Relaxed structures: P-3m1 CaMg2Sb2(0001) on P-3m1 SrMg2Sb2(0001)

1 cell of CaMg2Sb2(0001) on 1 of SrMg2Sb2(0001), with [1-210] along [11-20]; the film is strained by +1.3% and +1.3% in the plane and −0.7% along its normal. The learned potential PET-MAD placed the film on the substrate, for up to three pairs of terminations. DFT then relaxed up to 6 Å on each side of the interface, with the rest of the substrate held and the rest of the film rigid, and the same atoms of each slab alone.

The interface (3 Ca, 12 Mg, 12 Sb and 3 Sr atoms), relaxed in r2SCAN+rVV10:
30
Lattice="4.7136 0 0 -2.3568 4.0821 0 0 0 57.6" pbc="T T F"
Mg 2.353 1.365 7.179
Sb -0.002 2.724 7.734
Sr 0.002 0.002 9.841
Sb 2.357 1.361 11.832
Mg 0 2.721 12.728
Mg 2.357 1.361 14.732
Sb 0 2.721 15.629
Sr 0 0 17.642
Sb 2.357 1.361 19.656
Mg 0 2.721 20.553
Mg 2.357 1.361 22.556
Sb 0 2.721 23.453
Sr 2.356 4.078 25.44
Sb 2.354 1.348 27.426
Mg -0.002 2.709 28.331
Mg 2.353 1.341 30.313
Sb -0.006 2.701 31.218
Ca 2.35 4.059 33.029
Sb 2.348 1.332 34.84
Mg -0.011 2.694 35.742
Mg 2.346 1.333 37.732
Sb -0.011 2.694 38.642
Ca 2.346 4.054 40.479
Sb 2.346 1.333 42.315
Mg -0.011 2.694 43.225
Mg 2.346 1.333 45.215
Sb -0.011 2.694 46.125
Ca 2.346 4.059 47.925
Sb 2.342 1.334 49.865
Mg -0.016 2.694 50.421

The strained slab of P-3m1 CaMg2Sb2(0001) alone (3 Ca, 6 Mg and 6 Sb atoms), relaxed in r2SCAN+rVV10:
15
Lattice="4.7136 0 0 -2.3568 4.0821 0 0 0 33.6" pbc="T T F"
Mg 2.344 1.341 6.864
Sb -0.011 2.701 7.413
Ca 2.345 4.059 9.351
Sb 2.346 1.333 11.155
Mg -0.011 2.694 12.058
Mg 2.346 1.333 14.048
Sb -0.011 2.694 14.958
Ca 2.346 4.054 16.794
Sb 2.346 1.333 18.63
Mg -0.011 2.694 19.54
Mg 2.346 1.333 21.53
Sb -0.011 2.694 22.441
Ca 2.346 4.059 24.241
Sb 2.342 1.334 26.181
Mg -0.016 2.694 26.736
